Relaxed structures from a DFT study of an adlayer of atomic Ti on Si/Ti-terminated C54-TiSi2(131) (axes a < b < c)

They can include metastable forms and reference structures, such as a clean host or a free molecule. Learned potentials proposed many of the starting structures, and made any amorphous part.

A slab (Si48Ti25), relaxed in rev-vdW-DF2 with the first 36 atoms held:
73
Lattice="11.2998 0 0 -0.3276 9.7828 0 0 0 25" pbc="T T F"
Ti 2.534 0.134 6.02
Si -0.004 1.211 6
Si 8.731 2.317 6.04
Ti 6.192 3.394 6.02
Si 3.653 4.472 6
Si 1.088 5.578 6.04
Ti 9.849 6.655 6.02
Si 7.311 7.733 6
Si 4.746 8.839 6.04
Si 6.667 0.95 6.575
Si 4.103 2.057 6.615
Ti 1.564 3.134 6.596
Si 10.325 4.211 6.575
Si 7.76 5.317 6.615
Ti 5.221 6.395 6.596
Si 2.682 7.472 6.575
Si 0.117 8.578 6.615
Ti 8.879 9.656 6.596
Si 4.083 0.167 8.302
Si 1.518 1.274 8.342
Ti 10.279 2.351 8.322
Si 7.74 3.428 8.302
Si 5.175 4.535 8.342
Ti 2.636 5.612 8.322
Si 0.098 6.689 8.302
Si 8.832 7.796 8.342
Ti 6.294 8.873 8.322
Si 8.189 1.013 8.918
Ti 5.651 2.09 8.898
Si 3.112 3.168 8.878
Si 0.547 4.274 8.918
Ti 9.308 5.351 8.898
Si 6.769 6.428 8.878
Si 4.204 7.535 8.918
Ti 1.666 8.612 8.898
Si 10.427 9.69 8.878
Ti 3.088 1.267 10.598
Si 0.51 2.403 10.57
Si 4.153 5.629 10.628
Si 7.828 8.928 10.635
Si 5.614 0.236 10.679
Si 9.24 3.527 10.683
Ti 6.688 4.582 10.679
Si 1.595 6.782 10.688
Ti 10.349 7.873 10.696
Si 7.23 2.13 11.171
Si 10.848 5.439 11.181
Si 8.248 6.532 11.244
Ti 5.736 7.545 11.2
Si 3.24 8.619 11.208
Si 0.969 0.007 11.268
Ti 9.743 1.062 11.276
Si 4.586 3.247 11.302
Ti 2.058 4.333 11.313
Si 2.046 2.221 12.656
Ti 7.127 0.275 12.912
Si 4.683 1.238 12.901
Ti 10.796 3.532 12.857
Si 8.302 4.577 12.917
Ti 3.114 6.735 12.919
Si 5.623 5.725 12.982
Si 0.634 7.887 12.961
Si 9.34 9.037 13.018
Ti 6.221 3.222 13.426
Ti 9.781 6.57 13.44
Si 7.251 7.568 13.45
Si 8.68 2.175 13.484
Si 4.76 8.571 13.527
Ti 2.259 9.734 13.485
Si 3.807 4.247 13.601
Si 0.857 5.564 13.578
Si 0.094 1.141 13.742
Ti 1.627 3.491 14.605

A slab (Si48Ti25), relaxed in rev-vdW-DF2 with the first 36 atoms held:
73
Lattice="11.2998 0 0 -0.3276 9.7828 0 0 0 25" pbc="T T F"
Ti 2.534 0.134 6.02
Si -0.004 1.211 6
Si 8.731 2.317 6.04
Ti 6.192 3.394 6.02
Si 3.653 4.472 6
Si 1.088 5.578 6.04
Ti 9.849 6.655 6.02
Si 7.311 7.733 6
Si 4.746 8.839 6.04
Si 6.667 0.95 6.575
Si 4.103 2.057 6.615
Ti 1.564 3.134 6.596
Si 10.325 4.211 6.575
Si 7.76 5.317 6.615
Ti 5.221 6.395 6.596
Si 2.682 7.472 6.575
Si 0.117 8.578 6.615
Ti 8.879 9.656 6.596
Si 4.083 0.167 8.302
Si 1.518 1.274 8.342
Ti 10.279 2.351 8.322
Si 7.74 3.428 8.302
Si 5.175 4.535 8.342
Ti 2.636 5.612 8.322
Si 0.098 6.689 8.302
Si 8.832 7.796 8.342
Ti 6.294 8.873 8.322
Si 8.189 1.013 8.918
Ti 5.651 2.09 8.898
Si 3.112 3.168 8.878
Si 0.547 4.274 8.918
Ti 9.308 5.351 8.898
Si 6.769 6.428 8.878
Si 4.204 7.535 8.918
Ti 1.666 8.612 8.898
Si 10.427 9.69 8.878
Si 0.508 2.393 10.628
Si 4.167 5.639 10.626
Si 1.644 6.734 10.609
Si 7.814 8.92 10.618
Si 5.583 0.258 10.688
Ti 3.045 1.32 10.67
Si 9.247 3.524 10.694
Ti 6.7 4.586 10.679
Ti 10.345 7.859 10.658
Ti 9.727 1.048 11.233
Si 7.22 2.141 11.183
Si 10.881 5.418 11.214
Ti 5.732 7.566 11.222
Si 3.23 8.648 11.175
Si 0.941 0.01 11.262
Si 4.601 3.255 11.284
Ti 2.069 4.297 11.269
Si 8.256 6.528 11.284
Si 0.727 7.738 12.713
Ti 7.119 0.268 12.892
Si 4.66 1.272 12.9
Ti 10.791 3.516 12.91
Si 8.333 4.554 12.932
Ti 3.136 6.777 12.901
Si 1.989 2.426 12.989
Si 5.634 5.728 12.972
Si 9.305 9.03 13.06
Si 8.694 2.121 13.497
Ti 6.196 3.258 13.455
Si 3.641 4.283 13.486
Ti 9.859 6.584 13.475
Si 7.278 7.582 13.487
Si 4.734 8.626 13.531
Ti 2.174 9.716 13.48
Si -0.002 1.073 13.705
Si 1.048 5.422 13.653
Ti -0.03 8.552 14.855

A slab (Si48Ti28, net moment 0.9 μB), relaxed in rev-vdW-DF2 with the first 36 atoms held:
76
Lattice="11.2998 0 0 -0.3276 9.7828 0 0 0 25" pbc="T T F"
Ti 2.534 0.134 6.02
Si -0.004 1.211 6
Si 8.731 2.317 6.04
Ti 6.192 3.394 6.02
Si 3.653 4.472 6
Si 1.088 5.578 6.04
Ti 9.849 6.655 6.02
Si 7.311 7.733 6
Si 4.746 8.839 6.04
Si 6.667 0.95 6.575
Si 4.103 2.057 6.615
Ti 1.564 3.134 6.596
Si 10.325 4.211 6.575
Si 7.76 5.317 6.615
Ti 5.221 6.395 6.596
Si 2.682 7.472 6.575
Si 0.117 8.578 6.615
Ti 8.879 9.656 6.596
Si 4.083 0.167 8.302
Si 1.518 1.274 8.342
Ti 10.279 2.351 8.322
Si 7.74 3.428 8.302
Si 5.175 4.535 8.342
Ti 2.636 5.612 8.322
Si 0.098 6.689 8.302
Si 8.832 7.796 8.342
Ti 6.294 8.873 8.322
Si 8.189 1.013 8.918
Ti 5.651 2.09 8.898
Si 3.112 3.168 8.878
Si 0.547 4.274 8.918
Ti 9.308 5.351 8.898
Si 6.769 6.428 8.878
Si 4.204 7.535 8.918
Ti 1.666 8.612 8.898
Si 10.427 9.69 8.878
Ti 3.071 1.267 10.612
Si 0.503 2.377 10.558
Si 1.633 6.721 10.65
Ti 10.376 7.817 10.576
Si 7.807 8.94 10.588
Si 5.585 0.253 10.701
Si 9.229 3.541 10.672
Ti 6.685 4.591 10.708
Si 4.158 5.63 10.653
Si 7.208 2.156 11.183
Si 10.851 5.425 11.197
Si 3.241 8.598 11.216
Si 0.628 9.765 11.23
Ti 9.699 1.115 11.301
Si 4.581 3.228 11.318
Ti 2.066 4.3 11.316
Si 8.241 6.546 11.271
Ti 5.741 7.562 11.269
Si 2.028 2.197 12.706
Si 0.663 7.756 12.723
Si 9.5 8.87 12.668
Ti 10.874 3.513 12.845
Ti 7.152 0.281 12.897
Si 4.641 1.242 13.01
Si 8.271 4.606 12.961
Ti 3.061 6.7 12.983
Si 5.639 5.732 13.057
Ti 6.205 3.216 13.449
Ti 9.735 6.595 13.478
Si 4.661 8.622 13.515
Ti 2.146 9.665 13.496
Si 3.786 4.221 13.568
Si 7.258 7.601 13.593
Si 8.707 2.234 13.755
Si 0.063 1.14 14.005
Si 0.672 5.704 14.195
Ti 1.632 3.503 14.675
Ti 8.713 9.552 14.798
Ti 9.875 4.287 15.013
Ti -0.143 8.493 14.95

A slab (Si48Ti28, net moment 1.9 μB), relaxed in rev-vdW-DF2 with the first 36 atoms held:
76
Lattice="11.2998 0 0 -0.3276 9.7828 0 0 0 25" pbc="T T F"
Ti 2.534 0.134 6.02
Si -0.004 1.211 6
Si 8.731 2.317 6.04
Ti 6.192 3.394 6.02
Si 3.653 4.472 6
Si 1.088 5.578 6.04
Ti 9.849 6.655 6.02
Si 7.311 7.733 6
Si 4.746 8.839 6.04
Si 6.667 0.95 6.575
Si 4.103 2.057 6.615
Ti 1.564 3.134 6.596
Si 10.325 4.211 6.575
Si 7.76 5.317 6.615
Ti 5.221 6.395 6.596
Si 2.682 7.472 6.575
Si 0.117 8.578 6.615
Ti 8.879 9.656 6.596
Si 4.083 0.167 8.302
Si 1.518 1.274 8.342
Ti 10.279 2.351 8.322
Si 7.74 3.428 8.302
Si 5.175 4.535 8.342
Ti 2.636 5.612 8.322
Si 0.098 6.689 8.302
Si 8.832 7.796 8.342
Ti 6.294 8.873 8.322
Si 8.189 1.013 8.918
Ti 5.651 2.09 8.898
Si 3.112 3.168 8.878
Si 0.547 4.274 8.918
Ti 9.308 5.351 8.898
Si 6.769 6.428 8.878
Si 4.204 7.535 8.918
Ti 1.666 8.612 8.898
Si 10.427 9.69 8.878
Si 5.6 0.23 10.63
Si 0.493 2.368 10.635
Si 4.149 5.69 10.622
Ti 10.399 7.801 10.614
Si 7.827 8.908 10.566
Ti 3.034 1.322 10.674
Si 9.267 3.465 10.652
Ti 6.673 4.62 10.662
Si 1.604 6.782 10.711
Si 7.179 2.173 11.18
Si 4.576 3.291 11.226
Ti 2.069 4.305 11.217
Si 10.879 5.344 11.203
Si 8.287 6.518 11.234
Si 3.236 8.672 11.199
Ti 9.711 1.043 11.318
Ti 5.747 7.578 11.276
Si 0.617 9.757 11.328
Si 8.302 4.496 12.684
Si 9.358 8.719 12.709
Si 4.655 1.348 12.791
Ti 7.188 0.262 12.875
Ti 3.135 6.807 12.895
Si 1.981 2.494 13.037
Ti 10.706 3.452 12.982
Si 0.682 7.78 13.033
Si 5.683 5.851 13.158
Ti 2.612 0.029 13.498
Ti 6.042 3.347 13.463
Si 3.577 4.393 13.529
Si 1.036 5.327 13.512
Ti 9.825 6.387 13.487
Si 0.137 0.966 13.567
Si 4.764 8.631 13.581
Si 7.458 7.621 13.953
Si 8.252 2.416 14.292
Ti 9.294 0.231 14.677
Ti 5.935 0.939 14.944
Ti 7.612 5.08 14.913
Ti 3.765 2.368 15.04

A slab (Si48Ti28), relaxed in rev-vdW-DF2 with the first 36 atoms held:
76
Lattice="11.2998 0 0 -0.3276 9.7828 0 0 0 25" pbc="T T F"
Ti 2.534 0.134 6.02
Si -0.004 1.211 6
Si 8.731 2.317 6.04
Ti 6.192 3.394 6.02
Si 3.653 4.472 6
Si 1.088 5.578 6.04
Ti 9.849 6.655 6.02
Si 7.311 7.733 6
Si 4.746 8.839 6.04
Si 6.667 0.95 6.575
Si 4.103 2.057 6.615
Ti 1.564 3.134 6.596
Si 10.325 4.211 6.575
Si 7.76 5.317 6.615
Ti 5.221 6.395 6.596
Si 2.682 7.472 6.575
Si 0.117 8.578 6.615
Ti 8.879 9.656 6.596
Si 4.083 0.167 8.302
Si 1.518 1.274 8.342
Ti 10.279 2.351 8.322
Si 7.74 3.428 8.302
Si 5.175 4.535 8.342
Ti 2.636 5.612 8.322
Si 0.098 6.689 8.302
Si 8.832 7.796 8.342
Ti 6.294 8.873 8.322
Si 8.189 1.013 8.918
Ti 5.651 2.09 8.898
Si 3.112 3.168 8.878
Si 0.547 4.274 8.918
Ti 9.308 5.351 8.898
Si 6.769 6.428 8.878
Si 4.204 7.535 8.918
Ti 1.666 8.612 8.898
Si 10.427 9.69 8.878
Si 9.266 3.49 10.647
Ti 6.714 4.554 10.591
Si 4.149 5.642 10.584
Si 1.616 6.725 10.628
Ti 10.376 7.794 10.585
Si 7.802 8.93 10.595
Si 5.571 0.288 10.703
Ti 3.04 1.309 10.683
Si 0.5 2.374 10.656
Si 7.203 2.158 11.223
Si 8.255 6.521 11.219
Si 3.226 8.638 11.168
Ti 9.683 1.086 11.328
Si 4.584 3.26 11.29
Si 10.871 5.357 11.252
Ti 5.718 7.612 11.261
Si 0.602 9.764 11.251
Ti 2.059 4.292 11.354
Si 5.853 5.611 12.694
Si 0.645 7.721 12.746
Si 9.448 8.802 12.688
Si 8.321 4.537 12.777
Ti 7.151 0.269 12.913
Ti 3.111 6.736 12.898
Si 4.639 1.268 12.961
Si 2.024 2.388 13.029
Ti 10.731 3.423 12.986
Ti 6.107 3.314 13.496
Ti 9.748 6.522 13.522
Ti 2.171 9.658 13.457
Si 3.656 4.28 13.561
Si 4.686 8.637 13.578
Si 0.913 5.439 13.674
Si 0.171 1.001 13.787
Si 8.441 2.361 13.871
Si 7.2 7.684 13.933
Ti 9.253 0.115 14.73
Ti 4.951 6.258 14.809
Ti 7.483 5.361 14.977
Ti -0.028 8.53 14.96

A slab (Si48Ti28), relaxed in rev-vdW-DF2 with the first 36 atoms held:
76
Lattice="11.2998 0 0 -0.3276 9.7828 0 0 0 25" pbc="T T F"
Ti 2.534 0.134 6.02
Si -0.004 1.211 6
Si 8.731 2.317 6.04
Ti 6.192 3.394 6.02
Si 3.653 4.472 6
Si 1.088 5.578 6.04
Ti 9.849 6.655 6.02
Si 7.311 7.733 6
Si 4.746 8.839 6.04
Si 6.667 0.95 6.575
Si 4.103 2.057 6.615
Ti 1.564 3.134 6.596
Si 10.325 4.211 6.575
Si 7.76 5.317 6.615
Ti 5.221 6.395 6.596
Si 2.682 7.472 6.575
Si 0.117 8.578 6.615
Ti 8.879 9.656 6.596
Si 4.083 0.167 8.302
Si 1.518 1.274 8.342
Ti 10.279 2.351 8.322
Si 7.74 3.428 8.302
Si 5.175 4.535 8.342
Ti 2.636 5.612 8.322
Si 0.098 6.689 8.302
Si 8.832 7.796 8.342
Ti 6.294 8.873 8.322
Si 8.189 1.013 8.918
Ti 5.651 2.09 8.898
Si 3.112 3.168 8.878
Si 0.547 4.274 8.918
Ti 9.308 5.351 8.898
Si 6.769 6.428 8.878
Si 4.204 7.535 8.918
Ti 1.666 8.612 8.898
Si 10.427 9.69 8.878
Si 0.511 2.396 10.624
Si 4.169 5.657 10.622
Si 7.812 8.92 10.61
Si 5.601 0.239 10.651
Ti 3.041 1.306 10.672
Si 9.253 3.522 10.7
Ti 6.726 4.596 10.652
Si 1.596 6.795 10.71
Ti 10.346 7.859 10.676
Si 4.676 3.2 11.137
Ti 9.716 1.052 11.219
Si 7.232 2.139 11.16
Si 10.84 5.405 11.166
Ti 5.742 7.583 11.22
Si 3.241 8.63 11.229
Si 0.636 9.772 11.23
Ti 2.046 4.328 11.271
Si 8.25 6.534 11.253
Ti 7.1 0.294 12.886
Si 4.669 1.272 12.88
Si 8.348 4.563 12.923
Si 5.802 5.769 12.946
Si 9.198 8.974 12.928
Si 2.029 2.416 12.979
Ti 10.836 3.505 12.958
Ti 3.148 6.722 12.989
Si 0.591 7.968 13.023
Si 3.8 4.187 13.129
Si 11.118 0.959 13.434
Ti 6.182 3.279 13.444
Si 0.812 5.67 13.376
Ti 9.769 6.575 13.438
Ti 2.556 0.034 13.523
Si 8.666 2.188 13.489
Si 7.243 7.661 13.596
Si 4.739 8.613 13.586
Ti 2.044 4.219 14.888
Ti 3.947 2.434 15.07
Ti 4.669 5.207 15.103
Ti 1.276 1.769 15.251

A slab (Si48Ti30), relaxed in rev-vdW-DF2 with the first 36 atoms held:
78
Lattice="11.2998 0 0 -0.3276 9.7828 0 0 0 25" pbc="T T F"
Ti 2.534 0.134 6.02
Si -0.004 1.211 6
Si 8.731 2.317 6.04
Ti 6.192 3.394 6.02
Si 3.653 4.472 6
Si 1.088 5.578 6.04
Ti 9.849 6.655 6.02
Si 7.311 7.733 6
Si 4.746 8.839 6.04
Si 6.667 0.95 6.575
Si 4.103 2.057 6.615
Ti 1.564 3.134 6.596
Si 10.325 4.211 6.575
Si 7.76 5.317 6.615
Ti 5.221 6.395 6.596
Si 2.682 7.472 6.575
Si 0.117 8.578 6.615
Ti 8.879 9.656 6.596
Si 4.083 0.167 8.302
Si 1.518 1.274 8.342
Ti 10.279 2.351 8.322
Si 7.74 3.428 8.302
Si 5.175 4.535 8.342
Ti 2.636 5.612 8.322
Si 0.098 6.689 8.302
Si 8.832 7.796 8.342
Ti 6.294 8.873 8.322
Si 8.189 1.013 8.918
Ti 5.651 2.09 8.898
Si 3.112 3.168 8.878
Si 0.547 4.274 8.918
Ti 9.308 5.351 8.898
Si 6.769 6.428 8.878
Si 4.204 7.535 8.918
Ti 1.666 8.612 8.898
Si 10.427 9.69 8.878
Si 5.588 0.255 10.634
Si 0.49 2.382 10.646
Si 4.161 5.692 10.623
Ti 10.393 7.803 10.62
Si 7.822 8.91 10.559
Ti 3.027 1.326 10.693
Si 9.259 3.479 10.678
Ti 6.682 4.61 10.651
Si 1.615 6.778 10.704
Si 7.205 2.16 11.175
Si 4.595 3.269 11.204
Ti 2.075 4.3 11.231
Si 10.887 5.349 11.211
Si 8.284 6.519 11.206
Si 3.227 8.669 11.196
Ti 9.714 1.046 11.285
Ti 5.738 7.609 11.272
Si 0.607 9.761 11.316
Si 8.273 4.553 12.72
Si 9.341 8.757 12.701
Ti 7.195 0.263 12.849
Si 4.621 1.354 12.9
Ti 3.159 6.811 12.931
Ti 10.678 3.475 13.015
Si 5.801 5.849 13.044
Si 0.68 7.795 13.011
Si 1.985 2.465 13.082
Ti 6.08 3.332 13.428
Si 3.512 4.339 13.407
Si 1.001 5.376 13.514
Ti 9.848 6.445 13.454
Ti 2.245 9.782 13.477
Si 0.098 0.972 13.554
Si 4.732 8.679 13.6
Si 7.451 7.684 13.998
Si 8.237 2.526 14.507
Ti 9.264 0.277 14.683
Ti 6.088 0.899 15.011
Ti 7.626 5.181 15.029
Ti 3.904 2.58 15.159
Ti 4.888 5.15 15.304
Ti 6.331 3.126 16.183

A slab (Si48Ti30, net moment 1.1 μB), relaxed in rev-vdW-DF2 with the first 36 atoms held:
78
Lattice="11.2998 0 0 -0.3276 9.7828 0 0 0 25" pbc="T T F"
Ti 2.534 0.134 6.02
Si -0.004 1.211 6
Si 8.731 2.317 6.04
Ti 6.192 3.394 6.02
Si 3.653 4.472 6
Si 1.088 5.578 6.04
Ti 9.849 6.655 6.02
Si 7.311 7.733 6
Si 4.746 8.839 6.04
Si 6.667 0.95 6.575
Si 4.103 2.057 6.615
Ti 1.564 3.134 6.596
Si 10.325 4.211 6.575
Si 7.76 5.317 6.615
Ti 5.221 6.395 6.596
Si 2.682 7.472 6.575
Si 0.117 8.578 6.615
Ti 8.879 9.656 6.596
Si 4.083 0.167 8.302
Si 1.518 1.274 8.342
Ti 10.279 2.351 8.322
Si 7.74 3.428 8.302
Si 5.175 4.535 8.342
Ti 2.636 5.612 8.322
Si 0.098 6.689 8.302
Si 8.832 7.796 8.342
Ti 6.294 8.873 8.322
Si 8.189 1.013 8.918
Ti 5.651 2.09 8.898
Si 3.112 3.168 8.878
Si 0.547 4.274 8.918
Ti 9.308 5.351 8.898
Si 6.769 6.428 8.878
Si 4.204 7.535 8.918
Ti 1.666 8.612 8.898
Si 10.427 9.69 8.878
Si 5.618 0.219 10.63
Ti 3.057 1.269 10.573
Si 0.485 2.382 10.585
Si 4.141 5.684 10.629
Si 9.241 3.5 10.673
Ti 6.692 4.601 10.665
Si 1.59 6.787 10.725
Ti 10.379 7.834 10.665
Si 7.808 8.936 10.677
Si 4.601 3.253 11.111
Si 7.212 2.124 11.218
Ti 2.043 4.327 11.239
Si 10.856 5.384 11.19
Si 8.259 6.537 11.198
Si 3.222 8.614 11.195
Ti 5.708 7.571 11.266
Si 0.621 9.781 11.279
Ti 9.723 1.094 11.387
Si 4.647 1.345 12.713
Si 2.088 2.295 12.667
Si 8.264 4.636 12.834
Si 9.302 8.801 12.787
Ti 10.76 3.51 12.936
Ti 7.162 0.275 13.02
Si 5.755 5.738 13.045
Ti 3.181 6.73 13.026
Si 0.675 7.869 13.02
Si 3.688 4.177 13.197
Ti 6.092 3.267 13.406
Ti 9.847 6.476 13.446
Si 4.564 8.886 13.426
Ti 2.562 0.028 13.467
Si 0.927 5.553 13.577
Si 0.27 1.12 13.71
Si 8.444 2.461 13.851
Ti 9.472 0.473 14.744
Ti 1.738 3.514 14.731
Si 8.039 7.893 14.686
Ti 4.061 2.251 14.97
Ti 5.621 7.383 14.952
Ti 7.362 5.384 15.09
Ti 4.593 4.99 15.278

A slab (Si48Ti30, net moment 0.4 μB), relaxed in rev-vdW-DF2 with the first 36 atoms held:
78
Lattice="11.2998 0 0 -0.3276 9.7828 0 0 0 25" pbc="T T F"
Ti 2.534 0.134 6.02
Si -0.004 1.211 6
Si 8.731 2.317 6.04
Ti 6.192 3.394 6.02
Si 3.653 4.472 6
Si 1.088 5.578 6.04
Ti 9.849 6.655 6.02
Si 7.311 7.733 6
Si 4.746 8.839 6.04
Si 6.667 0.95 6.575
Si 4.103 2.057 6.615
Ti 1.564 3.134 6.596
Si 10.325 4.211 6.575
Si 7.76 5.317 6.615
Ti 5.221 6.395 6.596
Si 2.682 7.472 6.575
Si 0.117 8.578 6.615
Ti 8.879 9.656 6.596
Si 4.083 0.167 8.302
Si 1.518 1.274 8.342
Ti 10.279 2.351 8.322
Si 7.74 3.428 8.302
Si 5.175 4.535 8.342
Ti 2.636 5.612 8.322
Si 0.098 6.689 8.302
Si 8.832 7.796 8.342
Ti 6.294 8.873 8.322
Si 8.189 1.013 8.918
Ti 5.651 2.09 8.898
Si 3.112 3.168 8.878
Si 0.547 4.274 8.918
Ti 9.308 5.351 8.898
Si 6.769 6.428 8.878
Si 4.204 7.535 8.918
Ti 1.666 8.612 8.898
Si 10.427 9.69 8.878
Si 5.603 0.242 10.635
Ti 3.038 1.317 10.637
Si 0.493 2.383 10.612
Si 4.16 5.7 10.632
Si 7.819 8.912 10.64
Si 9.255 3.481 10.686
Ti 6.699 4.605 10.658
Si 1.62 6.788 10.72
Ti 10.395 7.819 10.658
Si 4.597 3.28 11.139
Si 7.2 2.139 11.197
Ti 2.074 4.313 11.171
Si 10.897 5.35 11.18
Si 8.277 6.531 11.228
Si 3.221 8.665 11.173
Ti 9.731 1.049 11.307
Ti 5.714 7.594 11.257
Si 0.619 9.779 11.295
Si 4.569 1.449 12.803
Si 8.31 4.578 12.766
Si 9.386 8.781 12.794
Si 1.974 2.484 12.942
Ti 7.229 0.285 12.973
Ti 10.725 3.479 12.973
Si 5.807 5.773 13.005
Ti 3.225 6.814 12.974
Si 0.742 7.807 13.01
Si 3.522 4.301 13.3
Ti 6.065 3.327 13.401
Si 4.62 8.938 13.413
Ti 2.579 0.059 13.463
Si 0.173 1.008 13.538
Si 1.08 5.367 13.488
Ti 9.941 6.41 13.454
Si 8.257 2.525 14.33
Si 8.159 7.806 14.686
Ti 9.43 0.431 14.761
Ti 5.726 7.425 14.91
Ti 5.928 1.119 14.976
Ti 7.513 5.244 15.023
Ti 3.617 2.447 15.06
Ti 4.831 4.981 15.251

A slab (Si48Ti32), relaxed in rev-vdW-DF2 with the first 36 atoms held:
80
Lattice="11.2998 0 0 -0.3276 9.7828 0 0 0 25" pbc="T T F"
Ti 2.534 0.134 6.02
Si -0.004 1.211 6
Si 8.731 2.317 6.04
Ti 6.192 3.394 6.02
Si 3.653 4.472 6
Si 1.088 5.578 6.04
Ti 9.849 6.655 6.02
Si 7.311 7.733 6
Si 4.746 8.839 6.04
Si 6.667 0.95 6.575
Si 4.103 2.057 6.615
Ti 1.564 3.134 6.596
Si 10.325 4.211 6.575
Si 7.76 5.317 6.615
Ti 5.221 6.395 6.596
Si 2.682 7.472 6.575
Si 0.117 8.578 6.615
Ti 8.879 9.656 6.596
Si 4.083 0.167 8.302
Si 1.518 1.274 8.342
Ti 10.279 2.351 8.322
Si 7.74 3.428 8.302
Si 5.175 4.535 8.342
Ti 2.636 5.612 8.322
Si 0.098 6.689 8.302
Si 8.832 7.796 8.342
Ti 6.294 8.873 8.322
Si 8.189 1.013 8.918
Ti 5.651 2.09 8.898
Si 3.112 3.168 8.878
Si 0.547 4.274 8.918
Ti 9.308 5.351 8.898
Si 6.769 6.428 8.878
Si 4.204 7.535 8.918
Ti 1.666 8.612 8.898
Si 10.427 9.69 8.878
Si 0.533 2.379 10.616
Si 9.259 3.474 10.627
Si 4.161 5.665 10.621
Si 1.589 6.738 10.646
Si 7.838 8.941 10.622
Si 5.582 0.224 10.668
Ti 3.067 1.345 10.66
Ti 6.707 4.585 10.664
Ti 10.369 7.853 10.682
Si 3.144 8.632 11.085
Si 7.156 2.114 11.185
Si 4.619 3.294 11.206
Ti 2.082 4.323 11.239
Si 10.861 5.381 11.207
Si 8.294 6.514 11.152
Ti 9.743 1.054 11.319
Ti 5.741 7.561 11.266
Si 0.639 9.773 11.272
Si 8.239 4.685 12.819
Si 4.481 1.565 12.933
Ti 10.796 3.459 12.902
Ti 3.142 6.788 12.884
Si 0.693 7.763 12.91
Ti 7.185 0.23 13.024
Si 2.067 2.517 13.013
Si 5.567 5.666 13.072
Si 4.531 8.944 13.078
Si 9.358 8.964 13.108
Si 8.527 2.33 13.281
Si 7.416 7.442 13.259
Ti 2.221 9.748 13.445
Si 0.327 1.006 13.525
Ti 9.815 6.489 13.541
Ti 6.197 3.288 13.591
Si 3.558 4.348 13.643
Si 1.042 5.381 13.611
Ti 5.49 7.592 14.823
Ti 9.715 1.021 14.958
Ti 5.345 0.627 15.072
Ti 9.289 3.988 15.051
Ti 7.366 5.63 15.114
Ti 10.977 8.552 15.09
Ti 7.936 8.674 15.379
Ti 7.441 1.805 15.59

A slab (Si48Ti32, net moment 0.6 μB), relaxed in rev-vdW-DF2 with the first 36 atoms held:
80
Lattice="11.2998 0 0 -0.3276 9.7828 0 0 0 25" pbc="T T F"
Ti 2.534 0.134 6.02
Si -0.004 1.211 6
Si 8.731 2.317 6.04
Ti 6.192 3.394 6.02
Si 3.653 4.472 6
Si 1.088 5.578 6.04
Ti 9.849 6.655 6.02
Si 7.311 7.733 6
Si 4.746 8.839 6.04
Si 6.667 0.95 6.575
Si 4.103 2.057 6.615
Ti 1.564 3.134 6.596
Si 10.325 4.211 6.575
Si 7.76 5.317 6.615
Ti 5.221 6.395 6.596
Si 2.682 7.472 6.575
Si 0.117 8.578 6.615
Ti 8.879 9.656 6.596
Si 4.083 0.167 8.302
Si 1.518 1.274 8.342
Ti 10.279 2.351 8.322
Si 7.74 3.428 8.302
Si 5.175 4.535 8.342
Ti 2.636 5.612 8.322
Si 0.098 6.689 8.302
Si 8.832 7.796 8.342
Ti 6.294 8.873 8.322
Si 8.189 1.013 8.918
Ti 5.651 2.09 8.898
Si 3.112 3.168 8.878
Si 0.547 4.274 8.918
Ti 9.308 5.351 8.898
Si 6.769 6.428 8.878
Si 4.204 7.535 8.918
Ti 1.666 8.612 8.898
Si 10.427 9.69 8.878
Ti 3.055 1.3 10.594
Si 0.476 2.377 10.564
Si 9.253 3.469 10.634
Ti 10.399 7.826 10.631
Si 7.85 8.915 10.592
Si 5.555 0.219 10.653
Ti 6.692 4.594 10.698
Si 4.163 5.685 10.652
Si 1.636 6.815 10.72
Si 7.192 2.123 11.214
Si 4.591 3.265 11.223
Ti 2.068 4.357 11.213
Si 10.891 5.387 11.17
Si 8.328 6.481 11.202
Si 0.628 9.778 11.197
Ti 9.714 1.024 11.344
Ti 5.756 7.553 11.263
Si 3.233 8.685 11.306
Si 2.052 2.391 12.665
Ti 6.988 0.106 12.84
Si 4.604 1.319 12.798
Si 8.266 4.559 12.802
Ti 10.766 3.451 12.86
Si 0.741 7.75 12.976
Si 9.844 8.881 12.962
Si 5.68 5.771 13.114
Ti 3.25 6.921 13.122
Si 7.603 7.499 13.273
Ti 2.241 0.158 13.519
Si 3.424 4.302 13.465
Ti 9.869 6.388 13.486
Ti 6.128 3.278 13.565
Si 1.021 5.424 13.598
Si 8.493 1.921 13.659
Si 10.8 1.209 14.309
Si 4.084 9.306 14.492
Ti 1.289 3.13 14.836
Ti 5.842 7.675 14.932
Ti 8.336 9.343 14.895
Ti 3.778 2.176 15.018
Ti 9.306 3.885 14.976
Ti 7.41 5.54 15.114
Ti 6.421 1.13 15.213
Ti 4.782 4.993 15.374
